Relaxed structures: amorphous Ge32Sb30S38

A learned potential made each cell by melting and quenching, and DFT then relaxed it at 0 K.

A cell of the glass, with its volume free (32 Ge, 38 S and 30 Sb atoms), relaxed in r2SCAN+rVV10:
100
Lattice="13.8022 0 0 0 13.8022 0 0 0 13.8022" pbc="T T T"
Ge 4.082 8.421 0.663
Sb 0.967 3.045 0.872
Ge 1.63 8.936 0.865
S 12.136 9.695 0.887
Sb 6.445 0.495 0.983
Ge 0.171 6.896 1.049
Ge 4.907 10.678 1.098
Ge 7.753 3.848 1.158
Sb 2.779 12.368 1.367
S 5.489 4.95 1.567
Ge 11.355 1.689 1.663
S 7.56 7.94 1.671
S 9.026 11.205 1.656
Sb 12.279 4.206 1.947
Sb 0.073 0.606 2.137
Ge 5.519 7.195 2.278
Ge 12.991 11.436 2.269
S 1.638 10.462 2.628
S 9.15 4.84 2.762
Ge 8.218 13.12 2.804
S 3.409 2.145 2.93
S 1.526 6.469 2.925
Ge 7.884 9.8 2.957
S 9.99 0.742 3.117
S 5.799 10.76 3.195
Sb 4.588 13.728 3.228
Ge 4.916 3.692 3.417
S 11.959 7.235 3.762
S 6.703 2.58 4.117
S 11.702 11.066 4.142
S 12.496 3.841 4.317
Ge 13.639 1.893 4.489
Ge 8.23 4.191 4.703
Ge 0.221 6.928 4.664
Ge 5.279 6.885 4.714
S 3.919 5.042 4.857
S 1.269 12.415 5.317
S 3.93 8.494 5.43
S 0.714 8.996 5.542
Sb 8.554 9.258 5.493
Ge 10.896 7.944 5.633
Ge 12.873 12.285 5.563
S 6.96 13.029 5.659
S 12.158 0.605 5.842
S 9.693 2.936 5.877
Ge 5.581 10.023 6.079
Sb 1.695 2.765 6.222
Sb 7.384 6.256 6.232
Sb 4.881 0.017 6.737
Sb 0.957 5.505 6.771
S 10.609 6.136 6.919
Ge 12.716 9.075 6.872
Sb 9.077 12.94 6.962
S 4.053 11.544 7.267
Sb 8.246 1.881 7.542
S 12.458 11.265 7.532
Ge 1.529 11.501 7.463
Sb 5.459 4.238 7.714
Sb 13.592 1.815 8.098
Ge 12.465 5.82 8.336
Sb 3.974 6.647 8.313
Sb 5.952 8.746 8.638
S 1.425 13.761 8.567
S 13.208 8.03 8.76
S 9.715 8.944 9.161
Sb 7.89 11.566 9.226
Sb 8.15 7.019 9.457
Sb 5.997 13.71 9.547
Ge 9.549 1.909 9.892
S 6.749 4.19 9.863
S 11.079 0.137 10.104
Sb 3.476 2.218 10.18
Sb 0.966 3.656 10.257
S 10.55 3.828 10.325
Sb 4.008 9.825 10.498
Ge 1.05 12.658 10.626
Ge 4.009 6.146 10.927
S 12.044 10.467 10.976
Ge 10.589 8.802 11.186
Sb 1.409 6.408 11.332
Ge 4.662 12.33 11.428
Ge 13.041 0.322 11.527
S 11.51 6.803 11.469
Sb 7.639 1.229 11.616
Sb 9.291 12.606 11.6
Sb 5.147 3.884 11.761
Ge 7.492 7.545 12.025
Sb 2.813 0.301 12.233
Ge 4.986 8.029 12.221
Ge 13.448 2.655 12.361
Ge 11.201 3.629 12.491
S 9.035 9.059 12.778
S 1.368 10.243 12.754
S 8.129 5.442 12.947
Ge 12.988 10.764 12.967
Sb 6.6 11.913 13.251
S 12.514 12.94 13.392
S 10.104 1.894 13.5
S 1.907 5.817 13.621
Sb 10.533 6.051 13.614

A cell of the glass, with its volume free (32 Ge, 38 S and 30 Sb atoms), relaxed in r2SCAN+rVV10:
100
Lattice="13.9525 0 0 0 13.9525 0 0 0 13.9525" pbc="T T T"
Sb 4.431 5.19 0.328
Sb 1.277 10.021 0.362
Sb 8.915 13.682 0.717
Sb 4.077 9.509 1.031
Ge 8.327 11.008 1.006
S 9.215 3.472 1.061
Sb 4.249 12.848 1.25
Sb 11.703 3.245 1.252
Ge 5.799 2.061 1.359
S 12.006 5.678 1.409
Sb 10.166 9.155 1.368
S 1.069 3.852 1.531
Ge 12.176 12.218 1.666
Sb 3.282 1.544 1.976
Sb 8.404 6.883 2.037
Ge 1.929 11.901 2.148
Sb 0.267 13.925 2.253
S 7.303 0.61 2.422
S 10.652 13.858 2.419
Sb 3.873 7.014 2.462
S 6.78 10.477 2.512
S 6.313 3.831 2.693
Ge 13.838 5.364 2.728
Ge 8.402 2.824 3.232
Sb 1.171 7.639 3.244
S 12.658 10.846 3.691
Ge 10.593 9.787 3.924
Sb 6.614 8.065 4.047
Sb 5.228 12.521 3.952
S 3.935 0.694 4.498
Sb 10.351 5.182 4.465
Sb 2.806 10.892 4.48
Sb 8.85 11.742 4.83
Sb 13.01 3.95 4.916
Sb 2.684 3.87 5.095
Sb 11.547 7.707 5.306
Ge 2.03 6.448 5.52
Sb 5.307 2.492 5.61
Sb 6.483 5.528 5.588
Ge 12.994 11.665 5.817
Ge 7.982 9.488 5.956
Ge 1.344 12.52 6.035
S 0.853 0.738 6.626
Ge 10.752 12.41 6.632
Ge 8.911 5.662 6.674
S 3.395 7.79 6.711
S 7.208 13.38 6.783
Sb 13.829 5.828 6.938
S 13.324 9.7 6.953
S 10.601 0.693 7.057
S 6.083 9.846 7.257
Sb 9.585 8.078 7.524
S 4.026 1.616 7.583
Ge 5.05 6.489 7.618
Sb 1.641 3.623 7.753
Ge 8.582 0.603 8.04
S 7.481 2.568 8.189
S 1.862 11.875 8.164
Sb 5.446 11.96 8.462
S 10.532 11.303 8.582
Ge 1.132 13.909 8.719
Ge 8.784 4.344 8.761
Ge 6.74 7.975 8.806
Ge 3.541 5.032 8.997
Ge 12.567 10.391 8.952
S 10.485 3.323 9.844
S 11.798 8.394 9.844
S 13.118 13.736 9.796
Sb 4.734 1.495 9.884
S 4.109 10.435 10.039
S 7.513 5.619 10.119
S 1.38 8.269 10.073
S 8.791 13.95 10.197
S 2.269 1.025 10.298
Ge 7.357 12.239 10.346
S 4.515 3.797 10.641
S 13.37 5.251 10.596
Ge 3.087 6.849 10.639
Ge 5.006 8.472 10.577
Ge 13.59 11.752 10.823
S 8.386 10.288 10.95
Ge 13.515 7.435 10.974
Ge 11.407 4.565 11.474
S 11.773 11.611 12.217
Ge 8.083 5.071 12.296
Sb 10.99 9.264 12.33
Sb 1.973 11.943 12.303
S 6.302 12.569 12.317
S 10.17 6.123 12.414
Ge 8.592 2.526 12.802
S 12.003 2.821 12.788
S 2.579 6.174 12.801
Ge 5.602 8.67 12.945
Ge 7.16 10.537 12.861
S 13.028 8.016 13.042
Ge 1.151 3.839 13.113
S 6.299 2.179 13.168
Sb 0.574 0.346 13.361
S 2.616 1.819 13.377
Ge 6.706 6.644 13.811

A cell of the glass, with its volume free (32 Ge, 38 S and 30 Sb atoms), relaxed in r2SCAN+rVV10:
100
Lattice="13.8399 0 0 0 13.8399 0 0 0 13.8399" pbc="T T T"
Ge 0.875 5.508 0.012
Ge 4.783 5.152 0.137
S 9.582 12.492 0.072
Ge 8.193 2.18 0.306
Sb 11.06 7.258 0.418
Sb 5.596 7.774 0.434
Ge 8.626 10.457 0.512
Sb 6.001 10.859 0.481
Sb 2.588 11.407 0.605
Ge 9.564 4.041 1.209
Sb 13.213 12.671 1.361
Ge 8.557 0.07 1.578
S 11.869 1.013 1.55
S 8.02 5.64 1.78
Sb 0.616 9.301 1.936
Ge 1.931 5.387 2.238
Ge 12.926 3.047 2.349
Sb 4.129 3.86 2.348
Sb 4.826 0.277 2.653
Sb 2.936 7.815 2.718
Ge 9.662 9.945 2.736
S 6.984 12.788 2.679
S 1.843 1.363 3.022
S 10.855 3.86 3.039
Ge 3.694 11.705 3.065
Ge 11.264 11.801 3.073
Ge 10.378 0.337 3.238
S 7.1 2.642 3.641
Ge 0.639 13.377 3.639
Ge 7.213 4.87 3.715
Sb 10.623 7.595 3.692
S 5.114 5.607 3.893
Ge 6.528 8.852 3.997
Ge 12.909 8.925 4.069
Sb 0.534 4.902 4.452
S 4.804 10.367 4.518
S 1.993 11.875 4.593
S 8.413 10.405 4.657
S 12.426 11.012 4.829
Ge 1.855 2.582 4.989
S 13.077 0.289 5.251
S 8.714 5.325 5.28
Sb 2.313 6.983 5.456
Sb 10.276 1.772 5.572
S 3.968 2.404 5.559
Ge 7.525 2.177 5.864
S 0.399 8.528 5.894
Sb 9.984 8.999 6.145
S 6.51 0.163 6.157
S 6.125 7.915 6.203
S 11.529 6.192 6.497
S 10.103 13.319 6.488
Ge 8.157 7.143 6.562
Ge 0.674 1.276 6.742
S 6.363 3.737 7.206
Sb 3.864 4.401 7.192
Sb 4.145 11.969 7.424
Ge 8.144 13.333 7.537
S 12.936 2.411 7.924
S 0.242 11.642 7.868
Ge 1.781 13.233 8.048
Ge 10.421 4.772 8.087
S 1.077 5.728 8.071
S 3.329 9.8 8.105
Sb 12.952 7.282 8.184
S 7.818 11.271 8.309
S 8.589 6.355 8.663
S 2.724 2.787 8.933
Ge 1.182 9.867 9.022
S 8.366 1.09 9.092
Sb 5.19 6.328 9.238
Sb 0.257 3.925 9.526
Ge 7.108 4.32 9.466
Sb 11.401 12.183 9.613
S 11.939 5.551 9.821
Sb 4.872 12.685 10.179
S 12.114 9.953 10.379
Ge 2.245 13.304 10.555
Sb 8.7 11.495 10.655
S 3.277 6.657 10.863
S 5.476 2.574 11.109
S 1.6 11.163 11.111
Sb 7.403 0.16 11.183
Ge 3.208 2.914 11.216
Ge 9.774 3.711 11.151
Sb 5.56 10.195 11.549
S 12.463 13.237 11.537
Sb 6.993 7.614 11.703
S 8 4.977 12.192
Ge 13.188 11.081 12.157
S 9.566 1.698 12.38
Ge 2.901 5.028 12.408
Sb 9.599 8.9 12.366
Sb 1.981 1.063 12.67
Sb 3.318 8.902 12.82
Ge 6.385 3.565 12.997
Ge 11.009 4.826 13.165
Sb 13.681 7.965 13.322
Sb 4.499 13.494 13.609
S 13.063 3.85 13.796

A cell of the glass, with its volume free (32 Ge, 38 S and 30 Sb atoms), relaxed in r2SCAN+rVV10:
100
Lattice="13.873 0 0 0 13.873 0 0 0 13.873" pbc="T T T"
S 4.51 8.109 0.248
Sb 12.627 13.737 0.263
Ge 9.027 4.402 0.357
Ge 11.229 9.625 0.377
Ge 0.819 5.113 0.492
Ge 0.483 7.585 0.51
Sb 8.766 10.723 0.51
Sb 2.314 1.338 0.725
Ge 4.469 5.946 0.895
Sb 5.468 12.099 0.991
S 8.817 0.526 1.363
Ge 6.969 5.543 1.413
S 4.416 2.623 1.463
S 10.693 3.58 1.59
Sb 11.767 7.291 1.578
S 7.695 7.693 1.621
Sb 13.03 11.167 1.647
Sb 0.645 3.228 2.38
Ge 7.281 13.212 2.587
S 1.493 7.495 2.726
Ge 9.415 7.259 2.982
Ge 3.418 6.229 3.145
Sb 2.622 9.781 3.072
Sb 3.685 12.89 3.075
S 11.826 0.508 3.221
Sb 10.691 11.92 3.185
Ge 9.979 2.101 3.288
Ge 4.654 1.512 3.407
S 6.5 4.963 3.592
S 12.535 8.447 3.704
S 6.851 1.196 3.797
Ge 10.441 9.226 4.087
Ge 2.308 4.303 4.192
Sb 7.232 10.893 4.154
Ge 12.915 5.469 4.257
Sb 4.672 8.235 4.47
S 12.085 3.204 4.734
Ge 8.31 5.811 4.702
Sb 1.116 13.718 4.745
Ge 5.064 12.024 5.224
Sb 0.94 10.837 5.271
S 11.408 11.844 5.525
Sb 4.131 2.971 5.583
Sb 12.237 0.392 5.684
S 1.023 5.47 5.738
S 8.695 3.923 5.884
S 11.402 6.289 5.883
S 7.725 7.438 6.204
Ge 10.861 4.205 6.319
Ge 9.535 8.836 6.383
Sb 8.627 11.351 6.687
Sb 5.633 0.227 6.846
Sb 2.738 0.863 6.98
Sb 3.17 8.159 6.959
Sb 3.249 11.001 6.961
S 9.293 0.782 7.753
Sb 1.192 4.029 7.935
S 12.925 8.704 7.875
S 11.757 3.311 8.138
Ge 13.251 11.152 8.059
S 3.416 4.89 8.444
Ge 10.741 8.343 8.511
Sb 6.689 10.336 8.577
Ge 11.436 0.754 8.718
Sb 5.274 7.828 8.961
S 11.253 11.791 9.076
S 7.891 3.534 9.318
S 13.821 5.647 9.292
S 10.058 6.316 9.304
Sb 5.078 12.645 9.267
Ge 4.264 2.81 9.448
Ge 0.648 8.004 9.635
Ge 8.641 1.44 9.78
S 0.986 10.887 9.76
Ge 11.734 4.705 10.123
Ge 10.449 10.042 10.268
S 2.159 2.17 10.449
S 4.307 9.4 10.602
Ge 8.207 10.949 10.724
S 10.638 1.463 10.8
Sb 7.191 13.492 11.22
Ge 7.145 4.118 11.326
S 5.019 3.554 11.523
S 13.061 7.67 11.531
Ge 9.323 7.248 11.584
S 7.18 6.293 11.748
Ge 0.089 11.266 11.777
S 3.32 12.409 11.784
S 13.374 13.416 11.798
Ge 12.123 9.652 11.989
Sb 2.819 8.41 12.323
Ge 1.907 2.94 12.5
S 7.433 9.805 12.516
S 13.774 3.916 12.651
S 8.144 2.845 12.883
Sb 4.64 0.244 12.978
S 10.43 5.79 13.114
S 2.878 5.078 13.216
Sb 9.774 13.232 13.251
Sb 2.154 11.056 13.474

A cell of the glass, with its volume free (32 Ge, 38 S and 30 Sb atoms), relaxed in r2SCAN+rVV10:
100
Lattice="13.8354 0 0 0 13.8354 0 0 0 13.8354" pbc="T T T"
Sb 13.321 1.764 0.007
Ge 11.195 11.546 0.065
Ge 5.249 2.751 0.193
Sb 9.418 9.606 0.329
S 1.075 10.573 0.432
Ge 2.689 13.126 0.451
S 6.933 1.268 0.63
Ge 5.572 10.942 0.628
S 3.212 1.846 0.78
S 10.577 5.114 1.249
S 11.652 8.702 1.152
S 3.08 7.652 1.302
S 5.352 4.61 1.523
Sb 0.171 3.943 1.811
S 4.351 12.292 1.851
S 6.319 9.314 1.957
Ge 12.93 0.457 2.291
Sb 9.97 2.173 2.497
Ge 7.686 6.239 2.643
Ge 11.543 6.773 2.638
S 7.614 12.658 2.627
Ge 1.391 13.447 2.608
Ge 2.467 2.882 2.716
Ge 13.189 9.882 2.732
Sb 11.465 12.068 2.67
Ge 1.693 8.508 3.026
Sb 8.354 10.297 3.096
S 9.444 7.508 3.405
Ge 4.627 3.833 3.519
Ge 9.345 13.639 3.614
S 1.024 6.52 3.991
S 1.139 11.63 3.978
S 2.179 1.124 4.105
Sb 8.534 3.991 4.128
Sb 12.303 2.226 4.196
Sb 6.451 2.064 4.269
Ge 6.528 7.075 4.826
S 4.471 5.778 4.887
S 3.318 9.31 5.049
S 12.54 9.255 5.056
S 6.223 11.122 5.388
Ge 13.067 13.778 5.636
Ge 13.54 7.29 5.662
Ge 2.621 11.392 5.658
S 11.666 6.055 5.916
Ge 5.362 9.107 6.026
Sb 4.345 13.446 6.093
Sb 8.966 13.786 6.323
S 2.388 3.481 6.399
S 9.293 9.662 6.483
S 11.161 12.743 6.749
Ge 7.913 11.381 6.908
Sb 6 2.523 7.057
Sb 12.212 3.949 7.109
Ge 11.424 10.251 7.118
Ge 2.263 1.324 7.241
Sb 7.7 6.326 7.242
Sb 4.931 5.21 7.325
Sb 8.742 3.627 7.399
S 1.368 11.116 7.538
S 0.016 1.078 7.59
Ge 0.923 4.523 7.841
Sb 1.197 7.227 7.858
Ge 4.888 12.69 8.579
Sb 5.013 9.02 8.684
Sb 12.525 7.63 9.322
Sb 2.958 11.003 9.412
Sb 6.89 11.122 9.367
Sb 12.663 12.642 9.422
S 2.555 1.632 9.587
Ge 4.76 1.003 9.874
Ge 2.332 4.062 9.895
Sb 11.834 4.889 9.907
S 11.442 0.913 10.027
Ge 9.189 4.435 9.998
Ge 7.632 6.405 9.987
S 5.984 2.91 10.143
S 8.757 8.348 10.335
S 10.616 11.4 10.359
S 7.983 0.328 10.746
Ge 10.068 13.41 11.154
S 2.109 8.245 11.478
S 0.276 12.357 11.453
S 0.782 3.824 11.563
Ge 13.687 8.23 11.725
Sb 4.537 4.088 11.789
S 4.604 0.201 12.017
Sb 5.859 6.627 11.956
Sb 10.155 7.508 12.157
Sb 8.998 3.276 12.393
Ge 13.242 10.644 12.645
Ge 6.744 13.808 12.636
S 4.433 10.13 12.714
Sb 11.688 4.171 13.042
S 7.269 11.699 13.142
S 10.394 13.59 13.335
Sb 1.706 5.234 13.372
S 13.601 6.815 13.482
Ge 2.629 9.098 13.502
Sb 8.169 5.826 13.564

A cell of the glass, with its volume free (32 Ge, 38 S and 30 Sb atoms), relaxed in r2SCAN+rVV10:
100
Lattice="13.8495 0 0 0 13.8495 0 0 0 13.8495" pbc="T T T"
Ge 13.311 11.195 0.141
Ge 5.225 1.773 0.202
S 12.314 3.515 0.376
S 10.827 9.974 0.386
Sb 9.285 1.848 0.689
S 2.129 3.554 0.722
Sb 6.811 12.034 0.89
Ge 13.557 5.356 1.096
S 0.196 9.085 1.125
Ge 9.577 11.813 1.255
Ge 7.654 5.99 1.418
S 11.284 6.593 1.403
Ge 7.58 8.506 1.425
S 5.643 5.124 1.665
S 3.606 10.087 1.966
Ge 11.8 0.042 2.166
Sb 2.252 13.556 2.171
Ge 12.702 2.397 2.253
Ge 11.693 8.836 2.258
S 13.583 12.325 2.285
S 4.612 1.303 2.376
Ge 1.312 2.209 2.397
Ge 5.504 9.322 2.781
Sb 3.048 6.278 2.952
Ge 6.354 13.66 3.033
S 9.112 9.042 3.059
S 8.652 5.106 3.291
Ge 10.828 5.668 3.419
Sb 7.547 2.182 3.58
Sb 9.825 12.946 3.829
S 12.132 3.879 3.924
S 4.829 7.554 4.222
S 3.978 4.433 4.31
S 6.469 10.542 4.449
Sb 0.599 6.611 4.519
Ge 2.211 3.08 4.594
Sb 4.844 12.356 4.798
S 1.353 10.179 4.906
Sb 11.654 11.061 4.945
Ge 1.72 13.686 4.85
S 13.455 0.755 5.052
Sb 8.518 8.116 5.332
Sb 9.735 1.654 5.354
Sb 11.353 7.357 5.469
S 3.205 1.374 5.665
Ge 0.91 4.51 6.141
Ge 7.196 1.637 6.227
Ge 1.689 8.337 6.17
Sb 4.371 8.241 6.589
Ge 9.656 10.273 6.581
Sb 1.588 11.805 6.733
Sb 12.724 12.979 6.799
Sb 4.611 5.424 7.242
Sb 5.753 13.518 7.278
Sb 12.768 3.102 7.385
Sb 10.435 5.643 7.612
S 2.241 5.11 7.876
S 0.377 8.675 7.931
Sb 7.942 11.871 8.032
Sb 7.536 3.411 8.24
S 0.643 1.574 8.318
S 10.794 9.681 8.472
Sb 9.944 1.938 8.708
S 7.667 7.911 8.699
Ge 3.415 2.315 9.236
Ge 9.906 7.744 9.177
Sb 12.633 5.124 9.428
S 4.767 6.059 9.698
Ge 1.75 7.973 9.739
S 2.942 0.062 9.894
S 3.026 10.072 9.858
Sb 9.456 13.314 10.024
Ge 0.823 0.407 10.239
Sb 6.505 10.433 10.18
S 13.652 12.246 10.172
Ge 6.866 6.52 10.299
Sb 6.002 2.499 10.436
Sb 10.803 3.424 11.025
S 5.53 12.522 10.961
S 2.618 3.681 11.078
Ge 1.399 10.904 11.056
Ge 7.147 0.225 11.157
S 13.841 9.087 11.249
Ge 8.845 5.228 11.296
S 8.44 10.622 11.699
Sb 10.448 7.295 11.808
S 6.326 7.745 12.138
S 0.159 1.306 12.192
Ge 2.125 2.287 12.68
S 13.781 6.033 12.743
Ge 8.337 8.655 12.803
S 3.611 0.654 12.975
Sb 5.347 4.306 13.026
S 3.005 7.826 13.014
Ge 0.836 8.008 13.111
S 2.045 11.458 13.106
S 7.939 4.564 13.328
Ge 3.985 9.971 13.404
Sb 10.87 13.579 13.538
Ge 7.273 0.502 13.594
